Relaxed structures: amorphous Sb34Te36Se30

A learned potential made each cell by melting and quenching, and DFT then relaxed it at 0 K.

A cell of the glass, with its volume free (34 Sb, 30 Se and 36 Te atoms), relaxed in r2SCAN+rVV10:
100
Lattice="14.9391 0 0 0 14.9391 0 0 0 14.9391" pbc="T T T"
Te 8.237 9.691 0.026
Te 13.844 2.72 0.615
Se 5.07 12.325 0.617
Sb 10.112 11.544 1.024
Se 10.101 0.621 1.055
Te 5.549 0.944 1.302
Se 1.056 8.169 1.291
Sb 8.213 2.508 1.391
Te 2.483 3.696 1.577
Te 6.588 5.109 1.555
Sb 3.442 10.549 1.65
Te 5.372 8.419 1.919
Sb 10.033 6.534 2.016
Te 0.386 12.142 2.01
Se 10.411 3.936 2.3
Sb 13.453 9.384 2.283
Te 12.824 6.482 2.647
Sb 12.919 13.573 2.588
Se 8.237 12.722 2.787
Se 10.692 9.792 2.859
Te 13.718 1.333 3.007
Sb 4.806 3.096 2.985
Te 3.595 7.001 3.524
Sb 9.681 14.919 3.53
Se 7.857 1.737 3.968
Se 3.898 11.614 3.968
Te 7.564 5.289 4.458
Te 0.344 4.544 4.628
Te 4.112 0.345 4.789
Sb 1.472 11.712 4.895
Te 0.719 8.806 4.994
Sb 9.038 11.762 5.134
Se 13.114 13.341 5.153
Se 1.642 14.746 5.187
Sb 13.162 6.204 5.558
Te 6.969 9.926 5.607
Te 5.306 6.345 5.692
Se 11.591 4.163 5.851
Sb 12.102 10.807 5.863
Se 8.195 13.814 6.442
Se 10.722 8.277 6.754
Sb 1.926 5.266 6.85
Sb 4.816 2.104 7.008
Sb 9.522 5.392 6.989
Sb 5.735 12.734 6.975
Te 14.487 9.969 7.229
Sb 13.581 0.969 7.331
Se 8.282 3.071 7.338
Se 2.877 11.819 7.468
Te 3.27 8.407 7.649
Se 11.111 0.292 7.733
Sb 2.013 14.181 7.808
Te 2.11 2.599 7.904
Sb 8.344 9.591 8.224
Se 14.459 13.642 8.214
Se 5.443 0.1 8.547
Se 0.014 5.875 8.462
Te 11.13 11.525 8.457
Te 7.037 6.922 8.593
Sb 11.831 8.745 9.109
Te 11.03 5.471 9.488
Sb 1.191 8.088 9.528
Te 6.494 11.525 9.489
Sb 11.052 2.092 9.625
Se 13.64 2.203 9.684
Te 7.896 2.922 9.887
Te 5.261 3.759 10.112
Sb 4.887 8.749 10.182
Sb 3.475 1.438 10.573
Sb 8.674 6.207 10.873
Te 3.191 6.446 10.913
Te 9.643 8.871 11.044
Te 2.792 10.618 11.037
Se 13.677 10.847 11.309
Sb 12.477 13.169 11.254
Se 1.267 14.174 11.252
Se 10.205 12.053 11.816
Sb 8.624 14.113 11.81
Te 1.778 3.239 12.137
Te 13.195 4.456 12.291
Te 10.771 0.952 12.391
Se 4.898 0.142 12.478
Te 14.095 7.038 12.542
Se 6.03 8.322 12.755
Sb 0.05 1.011 12.929
Sb 2.932 13.427 13.134
Te 8.167 2.831 13.195
Te 2.153 9.473 13.511
Sb 6.535 11.438 13.563
Te 5.847 4.383 13.742
Sb 3.918 7.158 13.659
Sb 14.436 11.373 13.798
Se 13.065 13.622 13.816
Se 7.932 13.613 14.265
Sb 3.7 2.234 14.355
Sb 11.273 3.84 14.54
Se 10.844 6.44 14.487
Te 0.676 6.139 14.732
Se 12.558 9.811 14.745
Se 1.669 0.16 14.844

A cell of the glass, with its volume free (34 Sb, 30 Se and 36 Te atoms), relaxed in r2SCAN+rVV10:
100
Lattice="14.8177 0 0 0 14.8177 0 0 0 14.8177" pbc="T T T"
Sb 1.975 5.233 0.087
Te 5.939 13.607 0.295
Sb 13.188 6.681 0.438
Te 1.625 11.474 0.417
Te 14.418 14.53 0.37
Sb 11.327 9.943 0.591
Te 13.698 2.224 1.238
Se 4.156 4.402 1.175
Te 7.8 10.959 1.155
Sb 8.074 7.687 1.411
Te 6.828 2.154 1.493
Sb 9.03 0.099 1.945
Se 1.018 6.677 2.009
Se 13.407 9.014 1.961
Sb 2.736 1.978 2.306
Te 11.896 5.172 2.396
Se 5.608 8.175 2.443
Sb 2.719 9.774 2.381
Se 11.026 12.99 2.531
Se 8.177 5.37 2.773
Se 10.194 2.068 3.216
Te 4.262 12.035 3.196
Se 9.51 8.981 3.271
Se 1.603 14.597 3.388
Te 5.208 1.275 3.574
Sb 14.529 4.576 3.594
Sb 12.478 0.854 3.698
Sb 14.163 11.822 3.729
Sb 6.546 10.415 3.757
Sb 5.383 6.07 4.264
Sb 12.386 8.008 4.371
Se 2.189 3.397 4.509
Se 1.122 10.006 4.458
Te 7.384 13.463 4.602
Sb 9.282 6.673 4.719
Sb 10.049 12.402 4.922
Se 3.387 7.531 5.054
Se 14.389 6.507 5.412
Se 12.665 10.424 5.377
Te 13.17 2.877 5.56
Sb 1.097 0.822 5.707
Se 7.041 7.431 5.827
Sb 8.68 1.488 5.94
Sb 2.744 12.141 5.907
Se 14.349 13.354 5.862
Te 11.02 14.721 6.359
Te 10.031 4.08 6.495
Sb 2.299 5.618 6.468
Se 4.674 4.387 6.711
Te 4.849 10.531 7.019
Te 3.693 14.752 6.969
Se 11.318 7.758 7.198
Se 8.742 11.332 7.579
Sb 6.562 12.783 7.64
Se 1.355 11.489 8.311
Sb 5.294 6.189 8.547
Se 13.916 0.211 8.573
Te 7.589 1.044 8.559
Te 8.436 5.107 8.63
Sb 8.72 8.068 8.562
Se 12.079 11.654 8.577
Te 2.596 7.451 8.764
Te 0.95 3.544 8.975
Sb 12.604 9.095 9.013
Te 11.781 2.862 9.198
Sb 3.347 12.573 9.55
Sb 14.21 12.856 10.009
Te 9.822 0.059 10.11
Sb 3.303 1.854 10.144
Sb 9.612 11.846 10.088
Se 6.606 8.291 10.358
Se 4.752 4.594 10.494
Sb 14.067 1.884 10.628
Te 6.71 12.186 10.691
Te 10.408 8.692 10.79
Sb 10.751 4.888 10.864
Sb 2.166 5.513 10.931
Te 0.884 9.914 11.306
Te 1.856 14.315 11.255
Se 5.633 1.032 11.44
Te 3.619 10.402 11.435
Te 14.113 6.757 11.514
Se 12.322 14.285 11.602
Te 8.529 3.324 11.763
Se 2.42 2.873 12.449
Sb 7.98 14.208 12.525
Te 12.972 4.569 12.81
Te 7.325 8.235 12.8
Se 9.51 12.114 13.112
Sb 4.856 2.372 13.55
Te 3.143 7.409 13.517
Se 12.944 10.725 13.477
Te 6.1 6.015 14.049
Sb 0.45 9.212 13.983
Sb 11.802 13.488 14.031
Te 5.612 10.918 14.236
Te 10.129 1.067 14.302
Te 8.46 4.309 14.303
Se 10.754 7.608 14.439
Te 3.513 0.087 14.644

A cell of the glass, with its volume free (34 Sb, 30 Se and 36 Te atoms), relaxed in r2SCAN+rVV10:
100
Lattice="14.8598 0 0 0 14.8598 0 0 0 14.8598" pbc="T T T"
Sb 12.676 0.999 0.027
Se 4.157 0.488 0.364
Se 3.04 3.958 0.351
Sb 10.032 11.566 0.416
Sb 14.111 11.693 0.432
Te 2.904 8.217 0.765
Se 0.197 1.679 0.922
Se 1.657 12.296 1.062
Se 4.999 11.208 1.193
Sb 6.522 13.374 1.159
Te 7.739 1.899 1.478
Se 14.603 5.41 1.46
Te 8.792 6.285 1.509
Sb 6.838 9.408 1.459
Te 11.665 3.013 1.978
Sb 2.189 5.648 2.141
Sb 6.044 5.656 2.088
Te 12.64 13.443 2.147
Te 11.633 9.35 2.224
Se 8.549 12.241 2.46
Sb 3.401 0.196 2.841
Sb 10 1.034 3.045
Te 1.126 9.707 3.249
Se 5.324 7.81 3.341
Se 5.692 14.019 3.544
Se 12.254 7.208 3.577
Te 3.91 2.864 3.918
Sb 9.608 5.427 4.221
Se 3.121 10.99 4.236
Se 6.972 4.888 4.619
Sb 13.138 12.16 4.679
Sb 6.949 2.234 4.762
Se 10.846 10.929 4.894
Se 0.977 14.006 4.885
Te 14.577 2.811 4.975
Te 1.027 7.503 4.956
Se 8.984 7.818 5.195
Se 9.611 2.323 5.276
Te 6.539 10.342 5.729
Sb 11.671 8.237 5.942
Sb 4.187 8.729 5.915
Te 11.977 14.458 5.962
Sb 2.134 3.615 6.116
Se 12.483 5.759 6.513
Sb 2.012 12.074 6.482
Te 14.561 9.516 6.665
Te 8.048 13.636 6.655
Se 4.084 13.614 6.76
Sb 0.026 0.598 6.851
Se 5.412 6.541 7.115
Te 5.984 2.272 7.428
Sb 10.614 12.587 7.652
Sb 7.859 7.771 7.804
Se 2.237 1.72 7.857
Sb 5.676 11.911 7.936
Te 8.818 5.06 8.019
Se 1.34 6.248 8.283
Te 3.375 10.025 8.399
Sb 7.948 0.7 8.728
Te 11.37 2.708 8.664
Te 13.44 11.459 8.809
Se 13.879 2.568 8.876
Sb 11.45 5.653 8.891
Te 10.669 8.722 8.958
Te 0.612 13.308 9.093
Te 14.564 8.063 9.289
Sb 4.195 6.909 9.448
Te 4.048 4.086 9.706
Se 10.98 14.336 9.708
Te 5.883 14.33 10.296
Te 8.538 11.251 10.373
Sb 1.361 4.732 10.533
Te 6.733 7.506 10.835
Sb 14.035 0.972 11.095
Sb 7.862 4.867 11.068
Se 13.887 6.568 11.389
Sb 9.627 8.474 11.645
Se 5.061 10.36 11.556
Sb 10.943 12.505 11.568
Te 1.803 1.741 11.956
Te 9.049 1.903 12.033
Se 10.087 5.793 12.06
Se 1.027 9.956 12.141
Se 2.741 6.221 12.176
Se 3.129 13.15 12.234
Te 6.229 1.71 12.258
Sb 6.711 12.194 12.342
Te 12.468 2.829 12.675
Te 12.044 9.646 12.844
Te 13.84 13.386 13.015
Sb 0.784 7.639 13.248
Sb 3.181 10.851 13.413
Te 9.652 13.973 13.64
Te 6.484 4.312 13.705
Se 8.204 10.155 13.997
Sb 1.834 14.481 14.102
Sb 0.614 3.748 14.257
Te 5.435 7.577 14.513
Sb 9.157 3.724 14.658
Te 12.61 7.821 14.841

A cell of the glass, with its volume free (34 Sb, 30 Se and 36 Te atoms), relaxed in r2SCAN+rVV10:
100
Lattice="14.8633 0 0 0 14.8633 0 0 0 14.8633" pbc="T T T"
Se 12.008 6.644 0.125
Se 6.841 1.474 0.289
Te 1.64 4.109 0.28
Sb 0.683 14.177 0.323
Sb 9.845 12.279 0.426
Se 5.2 5.227 0.83
Sb 9.321 8.212 0.799
Se 2.65 12.158 0.79
Se 7.282 12.831 0.912
Sb 7.503 3.936 1.04
Se 6.697 8.894 1.072
Te 10.633 3.303 1.715
Sb 3.065 2.061 1.858
Te 0.89 10.698 2.103
Te 13.719 12.596 2.054
Te 3.251 8.239 2.248
Sb 7.229 0.155 2.454
Se 1.108 0.472 2.644
Sb 12.735 1.611 2.605
Sb 11.716 5.785 2.55
Se 8.766 6.398 2.711
Sb 5.948 6.92 2.659
Se 10.89 14.506 2.692
Te 10.198 10.692 2.831
Te 14.311 4.485 2.877
Se 4.733 14.509 2.968
Sb 7.315 10.866 3.097
Se 6.754 3.312 3.496
Te 13.715 8.871 3.689
Se 4.363 11.06 3.826
Sb 0.999 6.902 4.389
Sb 8.966 2.446 4.534
Se 7.612 12.925 5.102
Se 7.489 9.009 5.208
Sb 4.945 13.152 5.274
Sb 10.881 14.504 5.302
Te 3.309 4.852 5.393
Se 12.454 1.676 5.462
Te 9.719 5.005 5.591
Sb 4.775 9.048 5.63
Sb 1.144 2.983 5.721
Te 13.86 5.297 5.734
Se 12.558 12.511 5.788
Se 1.401 11.94 5.884
Sb 14.733 14.032 5.921
Sb 14.525 10.005 6.239
Se 2.629 0.732 6.393
Se 1.75 8.388 6.5
Se 7.537 1.684 6.646
Sb 6.772 4.158 7.073
Te 10.776 10.076 7.054
Sb 7.803 10.982 7.091
Se 4.98 10.925 7.416
Te 10.759 3.708 7.864
Te 9.512 7.78 7.901
Te 5.477 7.102 8.132
Se 0.678 3.334 8.256
Sb 3.093 5.49 8.286
Te 13.929 6.929 8.376
Te 14.521 14.439 8.816
Sb 2.067 1.212 8.886
Te 4.708 3.159 8.852
Te 10.834 14.176 8.909
Te 8.079 13.639 8.99
Te 8.49 4.516 9.4
Se 13.987 10.773 9.399
Te 4.682 13.532 9.457
Sb 11.523 6.248 9.643
Sb 1.417 12.101 9.614
Te 7.767 9.165 9.831
Sb 11.419 11.402 10.242
Te 2.744 9.368 10.552
Sb 5.174 10.841 10.609
Sb 7.323 1.542 11.007
Sb 5.84 5.36 10.995
Sb 14.447 8.557 11.061
Te 8.471 11.836 11.316
Te 11.496 3.805 11.518
Te 3.078 5.727 11.6
Te 11.657 8.509 11.641
Sb 11.363 0.398 11.673
Te 0.45 2.253 11.729
Te 5.061 14.858 11.818
Se 1.612 12.996 12.018
Se 14.791 6.171 12.488
Se 8.946 0.104 12.6
Te 12.309 12.737 12.591
Se 6.48 3.415 12.703
Te 6.642 7.557 12.663
Sb 2.952 2.92 12.888
Se 5.091 11.306 13.111
Sb 2.488 10.754 13.29
Te 8.98 6.375 13.382
Sb 13.568 3.623 13.53
Te 14.326 9.968 13.689
Se 9.164 10.349 13.69
Te 3.017 7.881 14.4
Te 12.911 0.918 14.545
Se 3.276 0.645 14.594
Sb 14.778 7.358 14.801

A cell of the glass, with its volume free (34 Sb, 30 Se and 36 Te atoms), relaxed in r2SCAN+rVV10:
100
Lattice="14.8736 0 0 0 14.8736 0 0 0 14.8736" pbc="T T T"
Se 4.401 3.633 0.248
Te 0.997 5.111 0.36
Te 14.451 10.887 0.384
Sb 3.939 13.111 0.691
Se 11.541 3.957 0.751
Se 13.245 7.68 1.211
Sb 10.622 8.464 1.235
Se 8.16 3.228 1.381
Te 12.231 14.039 1.444
Se 7.603 9.301 1.474
Se 1.675 14.129 1.574
Sb 6.079 5.108 1.7
Te 3.7 7.125 2.035
Te 5.58 0.294 2.082
Sb 3.399 2.236 2.241
Sb 8.365 11.736 2.209
Te 13.306 1.499 2.491
Sb 1.21 9.162 2.994
Te 9.049 6.446 3.113
Te 0.441 4.566 3.246
Te 3.518 10.727 3.347
Se 9.16 14.864 3.251
Te 11.505 5.264 3.548
Se 14.222 11.112 3.777
Te 10.495 10.744 3.912
Se 4.793 3.54 4.024
Se 6.605 12.21 4.035
Sb 1.733 12.903 4.12
Sb 10.24 2.248 4.194
Sb 3.214 5.697 4.393
Te 14.426 0.219 4.743
Sb 7.122 14.834 4.934
Se 3.741 14.557 5.02
Te 6.47 9.183 5.277
Sb 11.07 13.489 5.308
Te 12.284 7.304 5.367
Se 1.303 8.129 5.436
Sb 9.375 8.517 5.521
Te 8.002 2.953 5.609
Sb 1.564 2.03 5.746
Te 5.7 6.606 5.865
Te 14.336 3.972 5.983
Sb 13.867 10.472 6.281
Te 11.579 1.314 6.648
Sb 3.065 9.551 6.746
Te 8.713 13.498 6.979
Te 1.353 11.8 7.174
Se 12.608 12.573 7.222
Sb 11.274 5.009 7.347
Se 8.917 6.25 7.381
Sb 3.666 14.19 7.625
Se 3.053 4.332 7.932
Te 10.16 10.058 7.985
Se 1.595 0.882 8.115
Se 5.666 0.779 8.181
Sb 9.144 1.336 8.239
Sb 0.52 5.298 8.523
Te 12.806 7.174 8.516
Se 6.429 4.254 8.661
Sb 4.324 6.474 8.939
Te 2.061 8.303 9.102
Sb 7.245 10.792 9.119
Se 13.925 3.171 9.182
Sb 9.539 7.758 9.444
Se 6.958 8.291 9.764
Se 13.878 10.452 9.835
Sb 4.562 2.868 9.917
Te 10.384 3.793 9.907
Se 9.955 14.621 10.199
Sb 14.268 12.922 10.386
Te 4.728 11.382 10.572
Sb 7.745 4.62 10.889
Se 8.751 11.387 11.184
Te 13.006 6.96 11.307
Se 6.89 2.274 11.547
Te 0.932 6.091 11.507
Te 4.017 5.374 11.601
Sb 14.022 3.327 11.781
Te 12.269 10.114 12.037
Sb 10.18 1.471 12.118
Te 1.534 1.872 12.101
Se 1.365 12.429 12.07
Sb 6.978 13.274 12.058
Te 4.741 9.087 12.157
Se 12.415 12.77 12.292
Se 12.709 1.017 12.416
Sb 0.746 9.982 12.803
Te 4.32 14.739 13.227
Sb 8.011 9.758 13.667
Se 10.317 7.14 13.848
Te 8.86 14.559 14.012
Sb 9.071 4.751 14.24
Se 6.548 11.857 14.211
Se 6.845 6.196 14.305
Te 3.177 9.94 14.273
Sb 6.483 1.616 14.445
Sb 13.05 5.701 14.437
Sb 14.336 13.536 14.383
Te 10.554 10.938 14.454
Te 0.844 2.343 14.739

A cell of the glass, with its volume free (34 Sb, 30 Se and 36 Te atoms), relaxed in r2SCAN+rVV10:
100
Lattice="14.8915 0 0 0 14.8915 0 0 0 14.8915" pbc="T T T"
Sb 9.642 2.377 0.017
Te 3.631 13.299 0.192
Se 10.105 7.957 0.339
Te 1.368 5.589 0.882
Se 11.135 14.764 0.872
Se 13.645 8.888 1.032
Sb 7.875 6.589 1.102
Sb 12.247 11.061 1.08
Se 2.824 1.941 1.255
Se 7.206 11.802 1.312
Te 6.718 1.362 1.454
Te 12.889 3.666 1.518
Sb 3.547 7.248 1.594
Sb 4.699 11.042 1.641
Sb 11.813 7.068 2.066
Sb 13.223 0.896 2.259
Se 5.123 5.343 2.528
Sb 4.001 0.137 2.832
Te 9.457 5.041 2.821
Se 1.667 10.626 2.803
Sb 2.82 3.694 3.219
Se 9.505 10.328 3.271
Te 13.366 12.309 3.445
Sb 14.541 9.285 3.942
Se 1.675 14.3 3.871
Se 4.927 11.985 4.053
Sb 10.681 13.035 4.191
Te 13.599 4.566 4.264
Te 6.665 8.096 4.269
Te 11.251 8.76 4.36
Te 7.573 14.277 4.382
Te 9.074 1.665 4.521
Te 0.281 2.264 4.519
Te 1.255 6.893 4.452
Se 4.488 2.139 4.609
Te 11.792 0.887 4.764
Sb 2.419 11.974 4.914
Se 7.871 10.241 4.98
Sb 8.788 6.465 5.312
Te 3.334 8.58 5.31
Te 6.829 4.499 5.864
Se 3.01 4.526 6.502
Se 10.874 12.036 6.57
Sb 2.512 1.967 6.725
Te 14.87 9.969 6.745
Sb 13.511 12.403 6.874
Te 10.741 4.468 7.11
Se 14.195 5.897 7.503
Sb 8.379 2.851 7.642
Sb 7.236 13.086 7.728
Te 4.939 11.397 7.761
Se 8.01 7.729 7.939
Te 3.699 7.849 7.945
Te 1.568 13.84 8.118
Se 11.391 8.442 8.226
Te 12.194 2.249 8.261
Te 5.055 2.103 8.466
Sb 6 6.129 8.54
Sb 1.635 5.248 8.612
Te 10.289 0.286 8.689
Se 0.762 2.676 8.82
Sb 13.659 7.756 9.303
Sb 10.085 6.455 9.379
Se 13.089 12.063 9.443
Sb 3.332 12.54 9.881
Te 6.451 14.736 9.898
Se 1.892 10.336 10.146
Se 8.274 12.537 10.094
Sb 14.044 14.387 10.052
Sb 6.819 9.689 10.225
Te 8.15 3.887 10.288
Te 4.255 3.973 10.412
Se 12.691 5.579 10.528
Sb 2.349 1.799 10.828
Se 5.649 7.353 10.887
Sb 10.261 1.894 11.158
Sb 10.432 10.685 11.31
Se 8.847 8.638 11.597
Te 1.137 6.967 11.799
Se 11.872 14.21 11.869
Te 1.034 13.924 12.169
Sb 3.33 8.825 12.313
Te 12.619 9.065 12.3
Sb 0.315 11.067 12.286
Te 5.61 11.159 12.457
Te 4.987 1.344 12.689
Te 0.727 2.895 12.826
Te 11.741 6.449 12.833
Se 8.743 0.846 13.011
Sb 2.571 5.029 13.25
Te 12.011 3.143 13.497
Se 9.616 11.827 13.56
Te 7.846 4.669 13.867
Sb 13.164 14.845 13.987
Se 4.684 7.226 14.143
Se 1.876 10.154 14.121
Sb 7.728 10.169 14.155
Sb 6.202 14.211 14.329
Se 14.079 12.398 14.689
Sb 5.278 3.301 14.807
